Relaxed surfaces of CaP2O6 (P21/c)

Miller indices refer to the conventional cell with roughly a = 7.0 Å, b = 7.7 Å, c = 17.0 Å, beta = 90.4°. A slab's termination, or an adsorbate's site, needn't be the most stable one. Unless it was free, the lattice is the bulk crystal's, which may come from another functional.

A (001) slab (8 Ca, 48 O and 16 P atoms), relaxed in r2SCAN:
72
Lattice="7.0016 0 0 0 7.732 0 0 0 33.601" pbc="T T F"
O 1.313 2.76 7.59
O 6.149 2.384 8.784
P 0.76 2.523 8.905
O 3.692 2.704 9.154
O 1.127 1.016 9.439
P 4.984 2.444 9.829
O 0.997 3.481 10.06
O 1.474 6.371 10.09
Ca 3.027 4.636 10.212
O 5.071 0.947 10.389
P 1.381 0.042 10.626
O 5.24 3.454 10.929
O 4.544 6.346 11.005
O 2.796 0.491 11.215
P 4.306 0.037 11.434
Ca 6.819 5.076 11.372
O 0.383 0.168 11.736
O 1.98 4.614 12.338
O 4.668 0.409 12.835
P 2.491 3.911 13.547
O 4.023 4.368 13.606
O 6.479 4.473 13.565
O 2.32 2.437 13.661
Ca 6.941 0.905 13.865
O 1.576 6.976 14.239
P 5.349 3.941 14.364
O 5.306 2.477 14.671
O 1.952 4.541 14.911
Ca 3.5 0.819 14.968
O 5.576 7.224 15.247
P 1.736 6.04 15.397
O 5.243 4.73 15.758
O 1.192 1.399 15.947
O 0.419 5.835 16.244
P 5.857 6.133 16.234
O 2.829 6.441 16.334
O 3.83 1.291 17.267
P 0.802 1.599 17.367
O 6.24 1.897 17.357
O 5.467 6.333 17.654
O 1.416 3.002 17.843
P 4.923 1.692 18.204
O 1.083 0.508 18.354
Ca 3.159 6.913 18.633
O 4.707 3.191 18.69
O 1.353 5.255 18.93
P 1.31 3.792 19.237
O 5.083 0.756 19.362
Ca 6.719 6.827 19.736
O 4.339 5.295 19.94
O 0.18 3.259 20.036
O 2.636 3.364 19.995
P 4.168 3.821 20.054
O 1.99 7.323 20.766
O 4.679 3.118 21.263
O 6.275 7.564 21.865
Ca 6.842 2.656 22.229
P 2.353 7.695 22.167
O 3.863 7.241 22.386
O 2.115 1.386 22.597
O 1.419 4.278 22.672
P 5.278 7.69 22.975
O 1.587 6.785 23.212
Ca 3.632 3.096 23.389
O 5.185 1.361 23.511
O 5.662 4.251 23.541
P 1.675 5.288 23.772
O 5.532 6.716 24.162
O 2.966 5.028 24.447
P 5.899 5.209 24.696
O 0.509 5.348 24.817
O 5.346 4.972 26.011

A (012) slab (16 Ca, 96 O and 32 P atoms), relaxed in r2SCAN:
144
Lattice="7.0016 0 0 0.1142 22.9718 0 0 0 27.5284" pbc="T T F"
O 2.673 20.518 7.688
O 2.026 0.008 8.184
Ca 3.46 18.52 8.225
O 1.363 2.842 8.38
P 2.754 21.703 8.58
O 5.269 19.688 8.681
O 4.292 22.011 8.927
Ca 0.157 0.986 8.958
O 1.6 7.396 9.043
O 0.836 15.891 9.067
O 6.726 21.778 9.061
O 5.062 1.847 9.248
Ca 3.511 8.62 9.264
O 1.542 18.329 9.288
P 5.482 21.019 9.306
O 4.288 16.789 9.406
O 1.893 4.99 9.533
O 1.955 10.409 9.62
P 1.628 3.427 9.713
O 6.602 6.035 9.653
Ca 0.122 13.877 9.725
O 4.968 4.243 9.801
P 0.91 17.138 9.888
P 1.145 6.326 9.964
O 4.22 6.635 10.057
O 5.449 9.576 10.095
O 2.265 21.209 10.056
P 4.572 2.761 10.305
O 2.992 2.896 10.331
O 2.142 13.367 10.349
P 5.275 5.643 10.445
O 6.461 17.545 10.411
P 5.201 16.556 10.555
O 0.589 3.167 10.761
O 5.67 15.165 10.817
O 5.28 20.808 10.895
O 1.298 0.389 11.135
P 1.892 10.106 11.078
O 1.657 16.771 11.269
O 1.308 6.529 11.438
O 6.664 12.516 11.424
O 4.207 12.589 11.36
P 1.828 21.937 11.385
O 2.878 9.036 11.466
P 5.921 9.429 11.502
O 0.483 9.667 11.61
P 2.656 12.861 11.644
O 4.956 2.462 11.723
O 0.575 21.067 11.83
O 5.434 5.514 11.921
O 4.559 17.18 11.866
O 2.155 11.379 11.992
P 5.465 12.193 12.245
P 6.046 21.322 12.19
O 5.64 8.179 12.259
O 5.343 10.62 12.421
O 2.905 21.739 12.417
O 5.811 22.784 12.43
Ca 3.42 7.077 12.599
Ca 0.141 1.92 12.684
P 1.547 17.298 12.77
O 2.426 13.666 12.877
O 1.75 18.77 12.915
O 2.375 2.783 13.344
O 5.686 20.371 13.286
Ca 3.698 0.775 13.387
Ca 6.978 6.364 13.371
O 2.764 16.51 13.401
O 0.303 16.768 13.407
P 4.33 16.803 13.402
O 5.371 12.808 13.599
O 2.094 5.321 13.717
O 4.907 15.499 13.811
O 1.631 8.012 13.929
P 2.672 4.017 14.126
O 6.699 4.052 14.122
O 4.238 4.31 14.128
Ca 3.304 20.045 14.141
O 1.316 0.449 14.243
Ca 7.025 14.456 14.157
O 4.627 18.037 14.184
O 5.251 2.05 14.614
O 4.575 7.154 14.651
P 5.455 3.522 14.758
Ca 6.861 18.9 14.845
Ca 3.582 13.743 14.93
O 1.658 10.2 15.107
O 1.305 21.007 15.098
O 4.211 22.053 15.111
P 1.536 8.627 15.283
O 1.362 12.641 15.27
P 1.07 22.47 15.338
O 4.847 9.441 15.536
O 1.567 15.306 15.607
O 2.443 3.64 15.662
O 6.541 22.725 15.698
O 2.045 18.358 15.806
P 4.346 7.959 15.885
O 6.519 11.153 15.918
P 1.08 11.391 16.027
O 0.338 8.304 16.104
O 4.123 11.784 16.063
O 5.694 14.291 16.09
P 5.288 21.855 16.143
O 2.794 8.231 16.168
O 5.345 4.049 16.26
O 5.704 20.431 16.393
P 5.11 10.714 16.451
O 1.722 0.012 16.634
O 1.331 5.655 16.712
O 6.413 17.653 16.767
P 1.8 4.264 16.973
O 0.541 3.275 17.117
P 1.726 15.177 17.083
O 4.86 7.453 17.18
O 4.01 17.924 17.198
P 2.429 18.059 17.223
O 1.553 11.244 17.433
O 2.781 14.185 17.471
O 4.851 22.583 17.472
P 6.091 3.682 17.64
P 5.857 14.494 17.564
O 2.034 16.577 17.728
Ca 6.879 6.943 17.803
P 5.374 17.393 17.815
O 5.046 10.411 17.908
O 0.399 14.785 17.875
O 5.108 15.83 17.995
O 2.714 4.031 18.122
O 5.459 2.491 18.24
P 1.634 22.772 18.222
Ca 3.491 12.2 18.264
O 1.939 18.973 18.28
O 6.166 4.929 18.461
O 5.402 13.424 18.485
O 0.39 22.014 18.467
Ca 6.844 19.834 18.571
O 2.824 21.781 18.602
O 1.732 1.132 18.847
P 4.362 22.089 18.948
O 5.639 17.978 19.149
Ca 3.541 2.3 19.303
O 4.975 20.812 19.345
O 4.329 0.302 19.84
